Relaxed structures: amorphous C31N28Si24H17 at 2.571 g/cm³

A learned potential made each cell by melting and quenching, and DFT then relaxed it at 0 K.

A cell of the glass, at a fixed density (C35H19N31Si27), relaxed in r2SCAN+rVV10:
112
Lattice="10.1772 0 0 0 10.1772 0 0 0 10.1772" pbc="T T T"
C 9.004 1.038 0.064
C 9.709 5.471 0.281
N 3.168 6.824 0.408
H 6.778 0.008 0.526
Si 3.626 5.198 0.537
Si 8.813 9.404 0.504
Si 1.772 9.541 0.503
N 2.186 4.184 0.591
N 6.956 6.185 0.586
C 5.922 2.812 0.773
Si 4.26 8.106 0.793
C 7.29 2.63 0.856
H 9.412 1.388 1.02
N 7.221 9.427 1.068
N 3.383 9.579 1.184
H 7.962 3.227 1.485
C 9.912 5.952 1.516
C 0.196 9.293 1.529
Si 1.946 3.145 1.949
N 4.61 5.06 1.947
Si 5.973 6.2 2.016
H 9.284 6.716 1.977
N 3.486 2.355 2.147
H 0.595 5.696 2.114
Si 4.955 3.38 2.162
N 5.255 7.781 2.161
N 0.389 2.627 2.254
Si 3.781 0.638 2.426
Si 6.301 9.123 2.439
N 5.46 0.424 2.812
C 0.112 9.449 2.861
N 2.117 7.244 2.97
Si 9.171 2.615 3.086
N 8.197 1.26 3.413
N 2.018 4.327 3.431
N 5.99 3.179 3.523
N 6.766 5.892 3.489
H 1.018 9.439 3.456
C 2.918 7.837 3.569
N 7.478 8.691 3.589
Si 6.427 1.5 3.841
Si 8.768 9.834 3.825
H 1.445 2.097 3.888
C 2.805 0.487 4.041
N 8.667 3.969 4.019
C 1.207 4.841 4.089
Si 6.919 4.381 4.315
Si 7.526 7.157 4.319
H 4.182 5.587 4.419
C 1.915 1.389 4.536
N 9.247 6.764 4.612
C 3.714 8.452 4.564
Si 9.668 5.128 4.833
C 3.344 9.741 4.974
C 4.186 6.148 5.341
N 6.276 1.186 5.409
C 4.274 7.542 5.456
N 9.243 9.601 5.489
C 1.485 1.432 5.922
H 3.654 3.684 5.889
H 1.736 6.162 5.871
Si 9.121 7.918 5.968
C 7.321 7.32 6.149
H 1.301 2.48 6.216
C 6.8 4.756 6.151
C 3.417 10.129 6.355
Si 9.856 0.714 6.451
N 9.984 4.735 6.486
C 3.767 5.693 6.568
H 6.645 8.051 6.599
Si 7.022 1.808 6.713
N 8.801 2.076 6.692
C 2.471 0.802 6.809
C 3.527 4.268 6.808
C 7.182 5.952 6.758
C 4.229 7.94 6.855
Si 0.835 6.009 7.033
N 0.105 7.572 7.135
C 4.407 9.374 7.166
C 6.573 3.658 7.262
H 2.58 4.013 7.289
Si 9.232 3.541 7.531
C 3.679 6.878 7.525
C 5.441 10.008 7.7
H 2.371 0.943 7.87
N 0.038 0.125 7.991
C 6.44 0.612 8.061
Si 4.844 3.794 8.078
C 7.375 5.765 8.23
C 7.597 4.208 8.293
H 4.019 1.451 8.408
Si 0.141 8.638 8.465
N 1.499 5.697 8.566
N 0.312 3.107 8.709
C 4.285 2.283 9.043
Si 2.54 7.038 9.006
Si 0.236 1.414 9.198
C 6.568 1.305 9.335
H 7.47 3.821 9.301
N 4.699 5.014 9.334
N 1.662 8.499 9.264
Si 5.893 6.265 9.359
N 8.957 8.169 9.465
H 6.052 8.553 9.526
H 3.438 2.678 9.603
N 5.261 7.909 9.557
Si 0.873 4.498 9.654
Si 8.358 6.506 9.712
H 2.513 1.324 9.808
C 5.477 2.033 9.846
N 1.608 1.013 10.148
C 7.72 1.694 10.067

A cell of the glass, at a fixed density (C35H20N32Si27), relaxed in r2SCAN+rVV10:
114
Lattice="10.2083 0 0 0 10.2083 0 0 0 10.2083" pbc="T T T"
N 0.343 4.012 0.027
Si 4.219 2.301 0.199
N 8.183 7.366 0.218
N 3.878 8.359 0.227
N 2.897 3.408 0.267
Si 5.987 4.731 0.44
Si 9.777 1.078 0.643
Si 8.977 3.89 0.71
C 1.175 8.069 0.723
N 8.483 2.242 0.779
Si 1.985 0.496 0.863
N 5.599 3.102 0.888
N 3.647 0.919 1.025
N 8.923 9.836 1.009
Si 1.403 3.261 1.207
C 0.511 6.886 1.183
C 4.401 8.359 1.399
N 0.929 1.665 1.591
Si 6.895 2.242 1.605
H 3.314 4.882 1.588
C 1.516 9.119 1.65
N 6.014 5.969 1.669
Si 7.541 6.838 1.782
N 6.367 0.611 1.864
Si 4.729 10.199 2.017
Si 7.756 9.833 2.308
Si 4.599 6.745 2.43
C 9.493 4.504 2.452
C 3.248 5.438 2.515
C 10.16 6.936 2.453
N 7.144 8.261 2.706
C 9.052 5.987 2.81
C 0.862 4.08 2.893
C 1.127 9.008 2.957
C 7.348 3.273 3.12
C 8.676 3.678 3.331
C 1.944 5.09 3.298
H 9.567 0.918 3.409
H 3.366 3.388 3.365
C 0.347 7.93 3.379
H 3.104 0.649 3.496
N 4.035 0.254 3.595
C 8.641 0.424 3.708
C 3.232 4.431 3.668
H 1.33 9.795 3.681
H 1.623 5.822 4.036
N 4.902 7.23 4.059
H 7.993 1.143 4.193
C 0.54 3.209 4.193
H 5.558 3.18 4.288
C 6.636 3.264 4.31
Si 6.327 8.163 4.27
C 9.369 3.3 4.456
H 8.906 9.905 4.475
Si 8.816 6.536 4.621
H 2.469 8.25 4.621
C 10.153 7.801 4.812
H 2.162 1.977 4.886
N 6.163 9.753 4.933
N 3.81 4.726 4.952
C 1.147 2.302 5.068
Si 4.646 0.336 5.188
N 7.322 7.203 5.225
H 9.843 8.776 5.215
Si 3.923 6.432 5.282
C 2.408 7.515 5.427
C 8.701 2.809 5.568
C 7.311 3.178 5.556
H 6.913 9.945 5.594
C 0.988 7.102 5.679
N 4.088 1.88 5.89
H 1.828 4.796 5.907
Si 4.024 3.568 6.239
N 9.014 5.774 6.218
C 0.538 1.706 6.255
H 8.522 4.904 6.419
C 9.337 2.083 6.609
N 3.961 9.731 6.553
C 6.644 3.275 6.778
Si 7.891 7.138 6.828
N 5.525 4.105 6.902
N 1.63 4.774 6.903
Si 3.273 8.217 6.911
N 1.368 0.773 6.956
Si 0.418 5.973 6.98
N 4.392 6.736 6.967
Si 3.313 0.982 7.234
C 2.64 3.933 7.551
H 6.808 10.157 7.58
C 8.43 1.747 7.663
C 7.072 2.271 7.731
C 8.388 8.633 7.706
Si 5.451 5.614 7.801
H 2.182 2.973 7.869
N 7.016 6.223 7.976
H 6.207 8.577 7.974
C 7.062 9.246 8.133
N 2.212 8.601 8.232
Si 0.898 9.813 8.209
H 8.691 1.002 8.397
C 5.921 1.845 8.387
N 9.529 9.06 8.422
N 9.825 6.069 8.625
C 4.668 1.751 8.711
Si 3.208 4.628 9.237
Si 8.177 6.128 9.222
H 7.028 9.523 9.196
N 4.874 5.134 9.37
N 2.258 6.011 9.512
N 0.862 0.477 9.702
Si 2.507 7.714 9.676
Si 0.641 5.674 9.943
Si 9.37 8.602 10.14
N 7.693 4.754 10.168

A cell of the glass, at a fixed density (C36H19N33Si28), relaxed in r2SCAN+rVV10:
116
Lattice="10.3168 0 0 0 10.3168 0 0 0 10.3168" pbc="T T T"
H 8.568 0.067 0.136
C 2.589 4.94 0.145
C 2.804 3.498 0.177
H 9.977 4.059 0.289
C 7.189 6.74 0.315
H 9.735 1.307 0.409
C 3.713 1.436 0.441
Si 5.16 0.23 0.517
C 6.333 2.615 0.593
H 6.719 7.677 0.617
C 3.912 2.802 0.663
C 7.609 3.374 0.718
N 6.481 1.178 1.106
C 5.153 3.381 1.112
N 2.441 9.229 1.107
H 7.315 6.111 1.184
Si 3.766 8.17 1.258
H 9.696 6.924 1.43
N 5.195 9.132 1.634
H 8.852 8.872 1.674
H 2.248 1.261 1.955
Si 2.465 5.582 2.028
H 2.132 9.532 2.029
C 0.137 7.083 2.19
Si 8.484 3.533 2.314
N 3.414 6.968 2.38
C 9.562 9.35 2.359
Si 7.446 1.02 2.568
N 0.868 5.892 2.578
C 9.279 0.34 2.712
Si 4.966 4.167 2.699
N 10.117 3.104 2.798
C 0.228 8.308 2.834
N 8.613 5.139 2.937
C 1.973 1.307 2.995
N 3.25 4.426 3.038
N 5.696 5.747 2.988
Si 6.011 8.883 3.188
N 7.435 2.606 3.258
Si 10.265 4.713 3.43
Si 0.216 1.536 3.503
Si 7.26 5.996 3.631
N 6.544 0.097 3.707
H 3.985 1.242 3.68
N 7.375 7.754 3.667
Si 4.41 6.696 3.772
C 2.929 1.321 3.936
C 1.004 8.519 4.015
H 1.344 9.535 4.17
N 5.108 3.376 4.324
N 4.808 8.299 4.295
Si 6.77 3.275 4.693
Si 3.642 4.192 4.738
N 0.144 4.604 5.15
C 7.372 4.955 5.247
N 3.981 5.848 5.219
Si 8.125 8.125 5.222
Si 6.996 0.36 5.344
N 0.511 1.351 5.287
N 9.424 7.075 5.54
N 8.482 9.785 5.524
Si 2.243 1.72 5.608
Si 0.737 7.681 5.587
N 7.398 1.996 5.744
N 2.52 3.487 5.832
Si 9.098 5.4 5.793
Si 5.181 8.679 5.935
Si 9.929 0.152 6.199
N 5.584 0.011 6.277
Si 1.342 4.679 6.416
N 1.72 6.411 6.495
C 6.751 7.838 6.474
C 6.64 5.094 6.597
N 0.73 9.161 6.616
Si 3.445 6.412 6.761
N 2.971 0.709 6.871
C 8.051 2.119 6.894
C 6.431 6.479 7.014
N 3.846 8.188 7.001
Si 2.276 9.502 7.2
Si 4.689 0.918 7.539
C 8.971 1.189 7.493
H 7.845 3.002 7.473
C 8.985 5.044 7.542
N 5.066 2.495 7.71
C 7.633 5.008 7.735
Si 5.391 4.089 7.771
N 4.124 5.375 8.015
C 6.839 8.217 7.977
H 0.71 2.207 8.14
C 1.009 4.388 8.417
C 6.44 6.957 8.365
H 7.193 9.113 8.466
C 9.848 4.719 8.601
C 8.844 1.324 8.845
C 1.187 2.942 8.772
Si 4.091 8.645 8.798
N 2.427 9.07 8.796
C 6.921 4.714 8.989
N 4.963 10.132 9.049
H 10.19 9.211 9.077
H 8.106 2.04 9.187
H 1.469 6.383 9.257
C 1.717 5.33 9.384
C 6.36 6.079 9.549
N 0.154 10.002 9.646
Si 4.436 5.816 9.747
H 6.152 2.49 9.833
C 2.011 2.56 9.787
C 9.31 4.414 9.822
C 9.413 0.581 9.966
C 7.918 4.179 9.986
N 4.08 7.483 10.028
N 2.49 1.269 10.09
Si 1.785 9.974 10.052
H 8.184 6.972 10.23

A cell of the glass, at a fixed density (C35H19N31Si27), relaxed in r2SCAN+rVV10:
112
Lattice="10.1772 0 0 0 10.1772 0 0 0 10.1772" pbc="T T T"
Si 9.741 0.4 0.021
N 8.076 0.048 0.083
C 4.698 1.661 0.117
N 0.352 9.078 0.187
C 4.857 7.562 0.277
Si 9.72 7.552 0.275
C 6.321 7.71 0.286
C 3.44 1.234 0.488
H 8.65 2.717 0.481
N 0.41 6.019 0.535
C 5.986 1.748 0.691
H 7.248 4.413 0.918
C 4.125 8.413 1.08
Si 7.407 8.979 1.129
C 2.678 8.492 1.15
N 10.118 1.575 1.281
H 2.204 7.507 1.27
Si 1.335 2.659 1.386
N 8.72 7.929 1.628
H 4.896 3.975 1.748
H 4.712 9.091 1.688
C 2.666 1.355 1.786
C 7.758 4.758 1.805
H 4.285 5.625 1.815
N 9.121 4.408 1.977
Si 0.368 5.381 2.147
Si 6.395 1.308 2.433
C 4.623 4.783 2.437
Si 2.051 9.774 2.441
N 1.42 4.014 2.535
N 6.735 9.759 2.515
H 9.149 3.665 2.682
Si 9.65 1.169 2.868
C 7.136 5.269 2.883
H 3.758 4.455 3.008
N 0.356 9.738 3.033
Si 9.635 8.235 3.064
N 7.927 1.739 3.174
C 5.755 5.181 3.309
N 0.534 6.762 3.27
Si 3.562 1.371 3.407
H 5.378 7.493 3.444
N 5.173 1.892 3.542
N 3.239 9.85 3.746
C 7.892 5.719 3.999
H 8.942 5.899 4.003
Si 6.873 9.122 4.146
C 0.06 2.313 4.184
Si 1.477 3.427 4.193
N 5.478 8.127 4.235
N 8.469 8.459 4.292
C 7.905 2.234 4.472
N 2.764 2.37 4.587
C 5.781 5.339 4.685
Si 1.276 6.486 4.85
Si 4.014 8.729 4.831
C 9.23 2.166 5.085
Si 5.326 2.782 5.1
C 7.093 5.915 5.078
N 7.014 2.761 5.229
H 3.829 4.761 5.156
N 1.465 4.783 5.272
C 2.857 7.325 5.429
N 6.743 10.153 5.536
C 4.835 4.619 5.557
Si 8.865 7.96 5.896
N 0.246 7.23 6.015
Si 2.8 1.692 6.201
C 7.568 6.641 6.208
N 4.541 1.768 6.331
C 9.265 1.835 6.496
N 4.326 9.325 6.46
N 1.891 0.199 6.588
Si 5.465 0.369 6.672
Si 7.909 0.492 6.714
C 3.326 6.939 6.708
N 9.119 9.426 6.824
Si 2.756 8.754 6.94
Si 1.881 4.534 6.978
Si 0.204 0.439 7.081
C 4.781 4.943 7.082
H 9.205 2.663 7.196
N 2.022 2.824 7.31
C 3.385 5.628 7.435
C 7.051 6.364 7.462
H 4.7 3.977 7.619
Si 0.422 7.037 7.73
C 5.886 5.679 7.814
N 6.662 0.736 7.93
N 0.713 5.316 7.995
H 8.478 4.193 8.17
N 1.677 8.239 8.231
H 3.43 0.535 8.686
N 0.12 1.069 8.72
C 7.815 6.782 8.666
Si 1.541 2.069 8.82
C 9.091 7.234 8.774
C 3.343 5.811 9.022
N 8.8 3.929 9.103
H 4.733 1.748 9.2
C 5.771 5.718 9.303
H 2.431 6.302 9.322
H 3.312 4.779 9.422
C 2.684 0.709 9.473
Si 7.126 1.315 9.517
Si 0.251 4.703 9.536
C 8.28 2.825 9.638
C 4.527 6.457 9.599
C 6.827 6.694 9.713
Si 1.91 9.141 9.722
H 5.808 4.724 9.798
N 1.299 3.363 9.969

A cell of the glass, at a fixed density (C35H20N32Si27), relaxed in r2SCAN+rVV10:
114
Lattice="10.2083 0 0 0 10.2083 0 0 0 10.2083" pbc="T T T"
N 5.1 7.062 0.11
C 2.355 0.82 0.192
H 3.257 1.44 0.165
N 5.863 4.518 0.443
H 8.259 6.494 0.507
N 6.108 1.771 0.707
Si 4.584 8.569 0.744
C 1.263 1.449 0.9
N 8.641 9.089 0.877
C 1.367 2.869 1.093
N 2.465 5.892 1.169
Si 5.999 6.036 1.224
N 0.944 8.111 1.154
N 6.097 9.242 1.154
C 2.657 3.447 1.434
C 0.199 3.559 1.371
C 7.706 6.56 1.44
C 0.126 0.795 1.455
Si 6.392 3.253 1.506
H 0.238 4.631 1.521
C 9.214 2.88 1.672
C 3.089 4.707 1.703
H 3.357 2.683 1.771
Si 7.424 8.335 1.773
Si 6.281 0.567 1.921
C 9.195 1.499 1.881
Si 10.089 9.256 1.85
C 8.052 3.591 2.114
Si 2.22 7.38 2.079
N 3.574 8.469 2.101
C 8.461 6.001 2.604
C 7.905 1.101 2.716
N 5.335 3.268 2.885
C 8.517 4.701 2.917
N 5.461 6.12 2.915
Si 4.415 4.707 3.008
N 5.035 0.46 3.143
H 9.072 6.672 3.204
H 1.32 2.61 3.491
N 7.345 8.377 3.507
N 10.032 9.021 3.609
Si 4.008 9.319 3.592
H 9.236 4.416 3.689
N 1.907 7.12 3.767
Si 5.311 1.932 4.01
C 7.964 0.866 4.159
Si 6.154 7.321 4.156
N 2.535 9.882 4.321
H 0.068 1.788 4.448
Si 8.497 9.337 4.447
C 1.043 2.28 4.494
N 3.476 4.599 4.466
Si 1.287 8.631 4.509
N 4.765 8.184 4.7
C 6.954 1.589 4.944
N 3.893 2.221 4.939
H 6.117 4.173 5.018
Si 2.776 6.104 4.95
Si 2.43 1.232 5.12
H 0.962 3.194 5.097
C 4.068 3.581 5.338
H 8.722 5.247 5.312
N 6.74 6.721 5.685
C 4.07 7.275 5.708
C 5.405 4.002 5.861
N 8.541 8.76 6.1
H 0.893 5.402 6.183
N 0.991 8.396 6.222
C 7.108 2.01 6.254
C 9.076 5.028 6.312
N 1.821 5.791 6.325
Si 5.43 5.857 6.386
H 9.545 4.061 6.473
N 9.896 0.751 6.694
H 5.535 0.141 6.932
N 2.301 0.97 6.884
C 6.239 3.126 6.861
Si 7.835 7.395 6.869
C 3.606 7.825 6.995
Si 9.963 9.294 6.952
H 7.019 3.836 7.194
Si 1.933 7.264 7.169
C 8.864 5.898 7.308
C 3.599 1.155 7.403
Si 8.456 1.447 7.471
Si 0.83 1.819 7.507
C 4.671 0 7.593
C 3.993 2.402 7.865
N 1.705 3.256 7.855
C 4.31 8.7 7.933
N 5.726 5.854 8.066
C 5.445 2.78 8.185
C 3.016 3.435 8.167
H 1.137 4.03 8.167
N 9.592 2.474 8.254
N 7.323 8.024 8.509
C 9.197 5.592 8.733
Si 5.706 7.472 8.717
N 9.915 8.999 8.696
N 7.643 0.589 8.769
C 3.396 4.545 8.909
H 10.057 4.933 8.854
N 1.684 7.111 8.899
N 4.896 0.189 9.027
H 9.493 3.035 9.088
Si 5.205 4.473 9.06
H 8.344 5.091 9.213
Si 6.121 1.327 9.283
H 9.405 6.497 9.3
Si 8.303 9.266 9.348
C 3.884 9.382 9.384
Si 2.533 5.871 9.672
Si 1.111 8.561 9.67
C 2.465 9.853 9.702

A cell of the glass, at a fixed density (C35H19N31Si27), relaxed in r2SCAN+rVV10:
112
Lattice="10.1772 0 0 0 10.1772 0 0 0 10.1772" pbc="T T T"
C 0.58 0.721 0.008
C 8.158 0.901 0.003
N 9.746 4.021 0.175
Si 2.538 7.229 0.296
H 3.865 1.844 0.428
Si 3.904 4.457 0.567
N 3.876 6.182 0.615
C 9.418 0.61 0.676
Si 6.566 3.174 0.909
N 2.255 3.959 0.939
C 6.878 8.017 0.918
C 7.047 1.308 0.989
C 5.791 0.406 1.078
H 2.605 0.524 1.065
C 1.53 0.588 1.141
H 4.593 6.63 1.173
H 7.873 8.432 1.169
H 6.758 7.106 1.533
H 0.201 8.067 1.507
C 5.88 9.031 1.474
N 4.998 3.603 1.577
Si 9.281 4.182 1.818
C 9.609 0.41 2.012
H 7.482 1.3 1.992
N 7.672 3.854 2.05
C 2.265 7.817 2.065
N 4.968 0.992 2.162
C 0.906 7.572 2.174
C 0.841 0.386 2.305
N 9.37 5.866 2.406
C 5.06 8.687 2.505
Si 1.757 3.83 2.608
H 8.82 0.261 2.733
C 0.482 6.356 2.722
N 0.13 3.238 2.841
Si 4.608 2.486 3.049
C 3.114 7.279 3.115
Si 8.148 6.736 3.208
C 1.448 5.534 3.319
C 4.472 7.653 3.267
H 2.543 9.987 3.416
C 1.499 0.07 3.537
N 3.015 3.162 3.531
Si 5.154 0.067 3.574
Si 7.078 4.199 3.615
N 6.695 5.912 3.579
C 2.58 6.177 3.829
N 8.417 8.199 3.791
N 6.068 2.901 4.032
N 6.719 0.088 4.272
N 4.191 1.047 4.522
Si 9.712 3.176 4.49
Si 5.537 6.814 4.537
N 8.407 4.251 4.734
C 1.003 10.125 4.792
N 8.724 1.77 4.903
Si 6.878 1.652 5.016
Si 7.486 8.902 4.989
Si 2.572 3.689 5.14
C 3.054 5.513 5.071
Si 9.533 0.381 5.312
H 9.188 6.701 5.347
C 4.479 5.655 5.427
H 2.772 9.156 5.49
N 0.853 3.492 5.593
N 6.323 7.818 5.685
H 2.488 6.024 5.87
C 1.785 9.429 5.879
C 5.32 4.892 6.076
H 1.263 8.485 6.097
Si 4.315 1.463 6.151
N 8.57 9.55 6.212
N 3.536 3.061 6.397
Si 8.085 4.737 6.369
C 9.011 6.382 6.372
N 6.014 1.525 6.513
H 0.995 6.71 6.576
C 6.331 4.49 6.79
H 8.48 7.2 6.843
Si 0.452 4.279 7.126
C 0.203 6.13 7.061
C 1.941 0.046 7.157
C 3.088 0.734 7.38
H 6.491 1.47 7.429
Si 5.89 7.748 7.358
N 4.27 8.25 7.438
N 8.996 3.914 7.626
Si 8.492 9.521 7.956
Si 3.156 3.263 8.073
N 7.151 8.518 8.215
C 3.46 8.407 8.322
N 1.574 3.885 8.355
Si 5.776 4.776 8.541
N 5.909 6.471 8.568
N 9.918 8.617 8.582
C 3.17 1.5 8.653
C 8.026 0.834 8.838
Si 10.129 6.903 8.755
Si 1.117 9.65 8.783
N 4.246 4.17 9.03
H 2.2 1.494 9.14
H 5.529 9.943 9.141
Si 8.533 4.505 9.21
N 8.594 6.268 9.311
C 2.566 8.579 9.256
Si 7.189 7.274 9.388
N 6.924 4.049 9.621
C 4.119 1.255 9.734
H 0.586 1.709 9.702
N 1.211 6.275 9.829
C 5.121 0.412 9.908
Si 1.165 4.538 9.919
